Relaxed structures: P63/mcm Y5Ge3(10-10) on P-3m1 MgAl2C2(10-11)

2 cells of Y5Ge3(10-10) on 5 of MgAl2C2(10-11), with [1-21-3] along [4-51-3]; the film is strained by +0.6% and −0.7% in the plane and +0.1% along its normal. The learned potential PET-MAD placed the film on the substrate, for up to three pairs of terminations. DFT then relaxed up to 6 Å on each side of the interface, with the rest of the substrate held and the rest of the film rigid, and the same atoms of each slab alone.

The strained slab of P63/mcm Y5Ge3(10-10) alone (24 Ge and 40 Y atoms), relaxed in r2SCAN+rVV10:
64
Lattice="-8.4155 -6.4559 0 8.4155 -6.4559 0 0 0 26.88" pbc="T T F"
Ge 3.19 -10.064 6.945
Ge -1.56 -6.833 6.946
Ge 6.856 -6.842 6.945
Ge 3.192 -3.605 6.945
Y 0.705 -11.502 7.415
Y 0.924 -8.273 7.43
Y 0.71 -5.046 7.415
Y 0.925 -1.818 7.434
Y -2.434 -9.659 7.815
Y -4.352 -6.437 7.813
Y 4.065 -6.437 7.813
Y -2.435 -3.211 7.814
Y 3.002 -9.869 9.779
Ge -0.116 -9.846 9.784
Ge -6.669 -6.61 9.785
Y -1.371 -6.631 9.779
Ge 1.747 -6.612 9.784
Y 7.043 -6.634 9.778
Ge -0.116 -3.391 9.784
Y 3.002 -3.414 9.78
Y -2.364 -9.879 11.539
Y -4.421 -6.653 11.539
Y 3.994 -6.653 11.54
Y -2.364 -3.423 11.539
Y 0.816 -11.477 12.218
Y 0.816 -8.25 12.217
Y 0.816 -5.021 12.218
Y 0.816 -1.794 12.217
Ge 3.366 -9.863 12.659
Ge -1.734 -6.634 12.658
Ge 6.681 -6.634 12.658
Ge 3.366 -3.407 12.659
Ge -0.845 -9.865 14.221
Ge -5.94 -6.635 14.224
Ge 2.476 -6.635 14.224
Ge -0.845 -3.409 14.221
Y -3.394 -8.25 14.663
Y 5.021 -8.25 14.663
Y -3.392 -5.022 14.664
Y 5.024 -5.022 14.664
Y 1.825 -9.866 15.336
Y -0.198 -6.641 15.335
Y 1.825 -3.41 15.336
Y -0.198 -0.185 15.335
Y -1.232 -9.869 17.086
Y -5.56 -6.638 17.091
Ge -2.446 -6.634 17.109
Y 2.855 -6.638 17.091
Ge 5.969 -6.634 17.109
Ge -4.343 -3.406 17.11
Y -1.232 -3.413 17.086
Ge 4.073 -3.406 17.11
Y 1.777 -9.861 19.076
Y -0.152 -6.634 19.07
Y 1.777 -3.405 19.076
Y -0.152 -0.178 19.07
Y -3.391 -8.25 19.498
Y 5.024 -8.25 19.498
Y -3.394 -5.024 19.496
Y 5.021 -5.024 19.496
Ge -0.998 -9.871 19.903
Ge -5.794 -6.637 19.907
Ge 2.621 -6.637 19.907
Ge -0.998 -3.415 19.903
